Relaxed structures: amorphous Si52B31N17 at 2.607 g/cm³

A learned potential made each cell by melting and quenching, and DFT then relaxed it at 0 K.

A cell of the glass, at a fixed density (31 B, 17 N and 52 Si atoms), relaxed in r2SCAN+rVV10:
100
Lattice="10.9009 0 0 0 10.9009 0 0 0 10.9009" pbc="T T T"
N 10.472 2.042 0.145
Si 6.462 5.606 0.144
B 7.187 8.949 0.222
B 5.999 10.231 0.32
N 9.636 10.347 0.476
Si 10.106 3.672 0.695
B 5.559 8.491 0.662
Si 1.771 10.041 0.661
Si 4.229 5.354 0.836
Si 3.238 3.224 0.942
Si 1.312 4.606 1.096
Si 10.312 0.755 1.288
Si 1.768 7.855 1.338
Si 8.876 9.027 1.35
Si 10.342 7.16 1.423
Si 6.445 1.006 1.464
N 0.982 0.198 1.878
B 5.035 7.98 2.196
Si 5.163 2.906 2.285
Si 6.758 4.812 2.336
B 4.428 6.338 2.577
B 3.327 7.771 2.62
N 9.315 1.235 2.663
Si 9.018 4.252 2.67
B 7.868 1.126 2.912
B 9.579 6.114 2.937
B 5.987 6.593 3.366
B 4.166 9.173 3.375
Si 1.655 5.183 3.496
Si 1.298 0.084 3.595
B 4.088 10.865 3.584
N 2.924 0.84 3.823
B 10.039 1.815 3.777
B 3.174 6.445 3.768
Si 6.129 8.626 3.837
Si 8.332 9.217 3.849
Si 8.114 6.841 3.994
N 4.643 2.641 4.142
N 7.269 1.494 4.231
B 3.112 2.267 4.177
N 9.497 3.197 4.197
B 4.712 5.845 4.342
Si 0.011 6.642 4.348
B 3.034 8.169 4.261
N 0.218 1.186 4.437
Si 5.556 1.057 4.52
Si 1.249 8.82 4.738
B 1.929 3.48 4.807
Si 5.215 4.075 5.139
Si 8.035 2.701 5.243
B 5.548 7.108 5.24
B 4.527 8.648 5.16
Si 10.758 4.062 5.275
B 3.805 7.032 5.28
N 6.953 4.025 5.432
Si 0.868 2.005 5.888
Si 7.633 5.641 6.036
N 5.218 0.706 6.202
Si 8.687 9.659 6.199
Si 2.563 4.365 6.543
Si 9.995 5.91 6.565
N 8.828 2.193 6.671
N 4.391 3.636 6.702
B 6.231 6.784 6.83
Si 5.065 9.841 6.816
B 10.107 2.907 6.938
Si 3.047 6.611 7.024
Si 1.438 8.387 7.05
Si 4.437 1.867 7.242
Si 10.074 8.155 7.317
Si 6.973 8.559 7.446
Si 8.592 0.718 7.635
Si 2.24 1.236 7.631
B 4.909 6.416 7.911
Si 0.737 4.758 8.092
Si 4.836 4.492 8.337
N 10.359 3.425 8.42
Si 2.185 10.002 8.532
N 10.034 0.6 8.701
B 4.203 9.651 8.712
B 7.062 0.635 8.957
N 1.723 2.142 9.052
B 9.451 8.294 9.173
Si 5.279 1.757 9.384
Si 0.01 1.949 9.36
Si 6.993 4.097 9.404
Si 4.585 7.73 9.44
B 5.458 10.706 9.437
Si 9.254 4.557 9.508
B 7.686 8.437 9.478
Si 2.715 3.553 9.581
Si 10.248 10.037 9.737
B 7.077 10.081 9.77
B 1.456 5.315 9.915
Si 10.289 6.615 9.987
N 1.113 10.174 9.956
Si 7.281 2.04 10.446
B 6.49 7.515 10.419
Si 2.751 6.701 10.495
Si 4.079 9.922 10.715

A cell of the glass, at a fixed density (31 B, 17 N and 52 Si atoms), relaxed in r2SCAN+rVV10:
100
Lattice="10.9009 0 0 0 10.9009 0 0 0 10.9009" pbc="T T T"
B 9.998 5.679 0.054
Si 2.908 9.588 0.078
Si 7.021 10.496 0.074
B 5.448 0.825 0.267
B 8.77 2.907 0.41
B 2.95 1.723 0.508
Si 4.746 8.206 0.534
Si 0.002 10.284 0.48
Si 10.621 3.823 0.678
B 8.331 6.247 0.732
B 8.376 4.549 0.893
Si 10.022 7.491 0.86
Si 2.973 5.272 1.032
Si 8.515 1.025 1.105
Si 5.152 6.02 1.061
N 1.544 9.816 1.097
B 5.577 2.026 1.508
Si 3.904 3.124 1.5
B 4.234 0.859 1.565
N 9.95 0.175 1.689
Si 6.747 8.774 1.701
B 8.13 7.353 2.055
N 10.795 7.97 2.302
B 8.025 5.544 2.376
Si 1.96 10.348 2.681
Si 6.941 1.573 2.774
Si 0.631 4.127 2.829
B 3.866 10.746 2.846
B 10.461 0.69 2.933
Si 1.968 6.028 3.03
N 0.976 0.819 3.116
Si 6.114 5.529 3.098
B 1.078 7.866 3.083
Si 4.965 9.109 3.204
Si 9.437 8.238 3.384
Si 9.339 4.489 3.551
Si 4.59 3.833 3.686
N 1.449 9.075 3.79
N 9.54 0.984 4.031
Si 1.613 2.203 3.956
Si 6.639 10.515 3.969
Si 8.542 2.409 4.127
Si 3.517 0.85 4.47
Si 8.865 10.331 4.477
Si 5.328 7.221 4.598
Si 3.08 5.173 4.903
Si 5.21 2.262 5.334
Si 1.457 9.647 5.402
Si 9.667 7.308 5.488
N 1.096 2.416 5.632
N 2.967 10.476 5.616
Si 10.042 5.035 5.688
Si 7.313 7.48 5.789
Si 1.283 4.151 6.005
N 0.374 10.845 5.95
Si 7.363 3.083 6.081
B 4.133 6.391 6.092
Si 5.757 0.014 6.176
N 8.916 10.183 6.223
N 1.415 8.255 6.437
B 0.771 1.282 6.459
B 3.941 10.006 6.517
B 10.186 10.392 6.811
Si 6.969 5.447 6.859
B 0.139 7.788 6.929
Si 2.999 7.756 6.94
Si 7.625 9.43 7.107
Si 4.788 3.416 7.304
B 4.969 5.464 7.323
Si 8.942 4.692 7.774
N 0.761 1.439 7.887
B 4.057 9.123 7.975
B 6.479 0.084 8.104
Si 7.028 1.996 8.179
N 10.429 10.233 8.227
Si 1.359 4.762 8.259
N 10.738 7.525 8.344
Si 4.485 0.216 8.38
B 3.77 2.122 8.482
B 5.916 6.121 8.643
N 8.193 8.789 8.613
Si 1.827 2.57 8.678
B 0.212 0.449 8.786
B 4.758 4.812 8.972
Si 10.399 5.927 8.999
Si 9.838 8.844 9.028
Si 5.473 8.118 9.058
B 5.119 3.107 9.247
B 7.077 9.606 9.186
Si 8.753 2.924 9.28
Si 2.953 7.96 9.312
Si 3.017 5.587 9.608
N 0.288 0.599 10.209
B 4.22 1.973 10.155
Si 6.775 5.518 10.374
B 7.3 3.588 10.692
N 10.118 8.888 10.718
B 3.832 0.436 10.812
Si 1.117 2.062 10.775
B 5.789 2.681 10.86

A cell of the glass, at a fixed density (31 B, 17 N and 52 Si atoms), relaxed in r2SCAN+rVV10:
100
Lattice="10.9009 0 0 0 10.9009 0 0 0 10.9009" pbc="T T T"
Si 0.055 9.254 0.028
N 7.877 0.65 0.067
N 5.563 10.578 0.299
Si 3.568 3.153 0.449
B 2.019 4.407 0.41
Si 4.941 6.47 0.407
B 0.435 3.674 0.595
Si 7.01 7.376 0.626
Si 6.672 4.731 0.672
B 2.006 6.134 0.827
Si 1.292 1.974 0.89
B 10.203 4.887 1.058
B 0.221 6.446 1.2
Si 2.532 10.014 1.267
B 8.031 0.523 1.476
B 0.958 4.945 1.726
B 3.46 6.441 1.69
B 5.77 10.399 1.711
Si 3.436 1.294 1.858
Si 10.22 7.979 2.117
Si 5.163 3.41 2.215
B 8.091 7.843 2.235
N 7.066 10.662 2.232
Si 8.563 5.075 2.277
N 1.858 1.709 2.683
Si 9.415 1.132 2.835
N 4.846 1.758 2.779
Si 4.237 9.758 2.928
Si 0.723 0.346 3.131
Si 3.564 4.954 3.117
B 1.536 4.659 3.313
Si 3.945 7.456 3.261
B 8.774 6.801 3.394
Si 6.934 4.171 3.721
Si 7.523 9.927 3.74
B 7.45 7.907 3.813
Si 9.456 3.293 3.853
N 8.936 10.883 4.04
Si 0.274 9.08 4.08
B 5.791 7.818 4.218
Si 1.829 2.551 4.294
Si 4.597 1.4 4.438
B 0.412 3.925 4.446
B 10.233 7.217 4.356
N 3.835 10.752 4.367
Si 5.305 5.82 4.635
N 1.185 0.942 4.947
Si 0.795 5.885 4.853
N 3.432 2.541 4.986
N 1.769 9.06 4.954
B 8.598 7.396 5.062
Si 2.761 7.649 5.249
Si 2.432 10.587 5.395
N 5.963 1.428 5.46
B 9.879 8.48 5.53
Si 9.575 10.552 5.623
Si 6.699 10.775 5.748
Si 8.04 3.618 5.842
Si 5.013 8.421 5.991
B 0.083 0.938 6.12
B 6.205 2.688 6.121
B 3.684 3.364 6.152
B 0.727 4.19 6.17
Si 8.415 5.864 6.52
N 8.185 0 6.611
Si 10.189 2.808 6.696
N 5.064 3.378 6.72
B 2.368 4.162 6.836
N 5.674 9.826 6.766
Si 2.974 6.06 7.125
Si 5.416 6.434 7.073
N 2.664 10.806 7.086
Si 10.794 8.035 7.246
Si 10.641 5.689 7.305
Si 1.243 0.817 7.783
B 3.125 9.713 7.945
B 7.124 6.027 8.065
Si 2.029 8.052 8.099
B 5.547 10.095 8.194
Si 8.278 10.653 8.29
Si 2.008 2.92 8.398
Si 5.138 3.502 8.483
N 4.283 9.81 8.827
Si 9.19 3.266 8.939
N 6.657 10.648 8.944
Si 9.489 8.822 9.012
Si 7.154 4.312 9.178
B 0.457 5.468 9.196
Si 4.056 5.526 9.274
Si 3.842 1.921 9.487
Si 7.959 7.185 9.452
Si 9.141 1.19 9.822
B 1.123 4.008 9.856
B 2.123 5.452 9.963
Si 0.464 0.474 10.091
B 10.357 4.293 10.171
Si 1.204 7.298 10.2
B 6.689 0.035 10.363
Si 9.887 6.231 10.41
Si 4.021 10.582 10.371

A cell of the glass, at a fixed density (31 B, 17 N and 52 Si atoms), relaxed in r2SCAN+rVV10:
100
Lattice="10.9009 0 0 0 10.9009 0 0 0 10.9009" pbc="T T T"
Si 4.505 0.924 0.014
Si 4.642 4.333 0.128
B 3.539 2.567 0.584
Si 2.638 7.8 0.907
Si 8.353 8.878 0.905
Si 0.926 9.365 0.859
Si 1.665 1.791 1.044
N 7.24 5.791 1.019
B 1.652 5.968 1.194
Si 8.799 0.317 1.327
Si 8.744 4.889 1.287
N 5.129 0.051 1.352
B 0.396 3.198 1.623
Si 4.92 9.23 1.553
Si 7.464 2.279 1.719
Si 10.491 6.382 1.7
B 3.826 3.569 1.972
B 4.238 5.224 2.045
B 2.572 4.828 2.164
B 0.927 4.679 2.337
Si 6.757 6.576 2.489
N 7.678 8.23 2.489
Si 6.298 0.358 2.596
B 3.023 6.387 2.564
B 8.43 3.537 2.803
Si 10.099 2.531 2.962
B 4.803 6.487 3.102
Si 0.129 9 3.08
B 6.688 9.271 3.089
N 10.203 7.35 3.249
Si 2.341 1.175 3.281
Si 9.841 0.131 3.582
B 1.98 5.337 3.698
Si 4.937 8.418 3.747
N 7.792 6.231 3.799
B 8.612 7.518 3.751
Si 3.736 2.931 3.913
N 1.433 8.937 4.208
Si 2.746 10.021 4.268
Si 8.217 4.683 4.434
Si 5.537 1.606 4.481
Si 0.221 6.038 4.469
N 8.578 0.241 4.762
Si 0.588 1.588 4.758
B 2.818 4.447 4.918
Si 7.517 9.761 4.915
Si 4.349 5.765 5.049
N 8.603 8.402 4.987
B 4.19 9.349 5.36
Si 6.928 3.039 5.636
Si 1.283 7.789 5.557
B 9.745 5.105 5.663
Si 5.589 10.634 5.945
Si 8.569 1.427 6.059
Si 10.222 3.213 6.085
Si 3.518 7.678 6.228
Si 9.294 8.076 6.562
N 0.108 8.487 6.645
Si 2.773 4.496 6.91
B 9.013 6.086 6.957
Si 5.26 5.116 7.078
Si 0.735 1.235 7.203
B 6.325 3.49 7.447
Si 7.051 6.59 7.406
N 5.659 0.424 7.53
B 0.578 9.471 7.591
N 10.891 2.736 7.654
N 10.725 10.743 7.66
N 8.498 9.108 7.754
Si 8.978 10.772 8.048
N 2.184 1.127 8.084
Si 5.216 2.034 8.05
Si 3.021 2.659 8.318
Si 1.478 5.952 8.286
Si 2.786 7.874 8.43
N 1.765 9.322 8.403
B 7.39 8.378 8.503
B 8.434 5.585 8.591
Si 10.149 6.572 8.738
Si 7.81 3.732 8.75
Si 6.61 0.097 8.933
Si 9.828 2.66 9.049
Si 2.163 10.768 9.306
B 7.622 6.814 9.366
B 6.178 9.167 9.433
B 4.534 9.308 9.744
N 5.851 1.513 9.799
N 3.775 10.535 9.947
Si 10.015 0.609 10.193
B 2.886 3.417 10.169
B 3.887 7.658 10.161
Si 1.646 4.953 10.329
B 7.232 8.169 10.308
B 4.944 6.402 10.437
Si 6.571 3.012 10.584
B 0.976 0.244 10.837
B 6.593 6.499 10.751
Si 10.271 7.919 10.815
B 5.529 8.17 10.838
Si 10.44 3.917 10.875

A cell of the glass, at a fixed density (31 B, 17 N and 52 Si atoms), relaxed in r2SCAN+rVV10:
100
Lattice="10.9009 0 0 0 10.9009 0 0 0 10.9009" pbc="T T T"
N 6.782 7.495 0.051
N 10.326 3.164 0.18
Si 8.162 8.5 0.307
Si 4.986 10.235 0.503
Si 3.901 6.324 1.047
N 9.434 7.441 0.981
N 10.715 9.585 1.061
B 10.647 8.153 1.223
N 8.017 9.958 1.279
Si 2.808 10.556 1.346
N 2.413 5.438 1.371
N 5.365 5.375 1.375
B 9.446 6.035 1.365
Si 6.772 6.378 1.353
N 8.162 5.333 1.475
B 1.113 6.108 1.471
N 1.019 7.538 1.494
N 10.751 5.385 1.607
Si 9.535 10.735 1.594
B 6.699 10.558 1.674
Si 10.655 3.659 1.779
B 5.412 4.025 1.887
B 7.988 3.998 2.024
N 6.686 3.307 2.077
N 4.145 3.416 2.318
N 1.285 3.031 2.41
Si 2.002 8.664 2.433
Si 2.605 4.188 2.51
Si 6.691 1.566 2.618
N 9.164 3.34 2.618
N 6.935 7.539 2.611
Si 2.122 1.475 2.806
Si 4.02 7.784 2.879
Si 6.012 9.019 2.89
B 4.043 2.156 3
N 5.182 1.45 3.493
Si 8.689 2.138 3.784
Si 9.983 0.278 3.863
N 2.468 4.923 4.093
Si 7.61 7.514 4.18
Si 9.924 7.649 4.425
Si 0.98 8.881 4.463
Si 3.579 6.254 4.612
Si 1.47 0.289 4.654
Si 5.087 0.438 4.893
Si 1.067 4.337 4.934
Si 10.008 5.434 5.111
Si 6.678 9.575 5.168
B 6.97 6.07 5.338
B 3.325 0.005 5.589
B 5.223 5.75 5.604
Si 8.795 10.497 5.732
B 8.155 4.966 5.811
Si 0.869 2.235 5.859
Si 7.929 2.863 5.942
Si 2.181 7.581 5.967
Si 4.497 4.056 6.345
B 6.061 6.911 6.574
B 5.713 8.547 6.559
Si 9.993 8.663 6.559
Si 3.869 9.305 6.569
Si 6.403 1.253 6.702
Si 2.852 1.391 6.949
Si 0.825 5.885 6.863
Si 9.906 1.362 6.954
B 7.59 6.092 6.998
B 4.759 6.004 7.307
B 7.719 4.377 7.391
B 0.679 9.37 7.63
Si 2.751 4.833 7.73
B 2.29 8.675 7.816
B 0.304 0.162 7.994
Si 4.786 2.318 7.957
Si 8.817 7.27 7.995
Si 8.916 3.08 8.33
Si 5.969 4.534 8.358
Si 5.687 9.144 8.439
Si 7.196 10.859 8.509
B 1.625 1.088 8.572
B 3.524 6.458 8.574
B 3.569 9.606 8.682
B 3.115 0.32 8.888
B 5.206 6.34 8.921
Si 10.793 6.489 8.943
Si 1.783 3.14 8.968
Si 8.792 9.264 9.138
B 10.748 9.795 9.1
B 1.054 8.329 9.178
B 2.836 8.025 9.292
Si 10.684 4.088 9.608
B 0.252 0.544 9.689
Si 7.678 1.774 9.839
B 5.775 7.6 9.855
B 4.406 8.791 10.024
Si 4.498 1.149 10.108
B 4.047 7.048 10.113
Si 5.74 3.061 10.211
Si 2.119 1.381 10.515
Si 9.776 1.517 10.824
Si 1.06 9.861 10.78

A cell of the glass, at a fixed density (31 B, 17 N and 52 Si atoms), relaxed in r2SCAN+rVV10:
100
Lattice="10.9009 0 0 0 10.9009 0 0 0 10.9009" pbc="T T T"
Si 3.683 4.238 0.021
B 9.775 8.832 0.147
Si 1.658 2.13 0.428
N 8.071 3.348 0.519
N 0.582 3.474 0.539
Si 8.024 9.727 0.529
Si 9.469 6.879 0.595
B 4.371 6.963 0.647
N 3.25 2.77 0.839
N 4.42 5.536 0.888
Si 7.757 5.016 0.992
B 5.721 0.692 1.201
B 7.537 0.744 1.223
Si 2.223 10.245 1.286
B 8.384 2.175 1.355
N 1.385 0.845 1.482
B 10.505 8.446 1.722
Si 4.543 2.149 1.893
Si 10.655 3.802 2.084
B 9.419 5.438 2.125
Si 5.542 7.911 2.067
Si 4.436 10.197 2.114
Si 5.529 5.22 2.192
N 5.499 3.508 2.336
Si 1.185 7.03 2.284
B 7.34 8.801 2.265
B 1.037 9.144 2.495
B 7.039 10.688 2.451
B 9.674 2.106 2.637
B 9.963 7.003 2.664
Si 0.196 0.702 2.763
B 8.985 8.462 2.84
B 8.027 1.492 2.868
B 10.258 9.752 2.851
Si 6.847 3.049 3.395
Si 7.991 5.151 3.512
Si 1.525 3.843 3.699
B 5.009 6.47 3.766
B 7.158 9.629 3.815
Si 3.892 0.771 3.88
Si 3.891 8.242 3.865
B 1.822 8.444 3.854
B 7.871 0.239 4.149
B 9.166 1.596 4.23
B 9.017 9.604 4.183
Si 1.745 1.529 4.289
Si 3.45 5.139 4.32
Si 0.193 6.858 4.497
Si 5.334 2.359 5.007
B 7.755 6.389 5.021
Si 5.514 9.455 5.093
B 6.029 6.454 5.234
Si 9.106 7.807 5.238
Si 9.807 0.015 5.464
B 4.189 3.781 5.62
B 4.992 0.465 5.678
Si 0.579 4.703 5.67
Si 7.055 0.779 5.925
Si 1.792 8.475 5.913
Si 8.73 2.57 5.959
Si 2.322 6.144 6.16
Si 8.096 4.816 6.285
Si 5.739 4.732 6.435
Si 1.609 1.48 6.561
Si 5.596 7.79 6.865
Si 0.688 10.303 6.924
Si 3.088 3.178 7.13
Si 3.882 0.578 7.348
Si 10.716 3.017 7.279
Si 8.428 10.531 7.37
Si 3.549 9.117 7.453
Si 9.117 8.327 7.581
Si 3.842 6.461 7.82
Si 8.834 4.787 8.545
Si 7.131 7.931 8.643
Si 5.431 4.966 8.716
N 0.662 10.09 8.657
B 4.182 2.674 8.765
B 8.439 0.83 8.949
N 4.474 1.297 8.884
B 10.869 1.961 9.114
N 0.807 7.162 9.312
Si 10.745 8.657 9.279
N 7.176 1.43 9.393
N 9.525 1.631 9.483
B 1.439 0.01 9.596
Si 2.425 6.638 9.603
N 1.199 1.435 9.745
N 4.726 3.689 9.661
Si 8.215 2.804 9.797
Si 10.584 5.848 9.777
Si 7.189 5.937 9.777
Si 3.673 9.189 9.799
N 5.306 9.861 9.924
B 6.58 9.263 10.029
Si 5.689 0.721 10.053
N 2.278 5.012 10.275
N 2.419 10.2 10.437
B 0.943 4.594 10.602
N 3.514 7.631 10.606
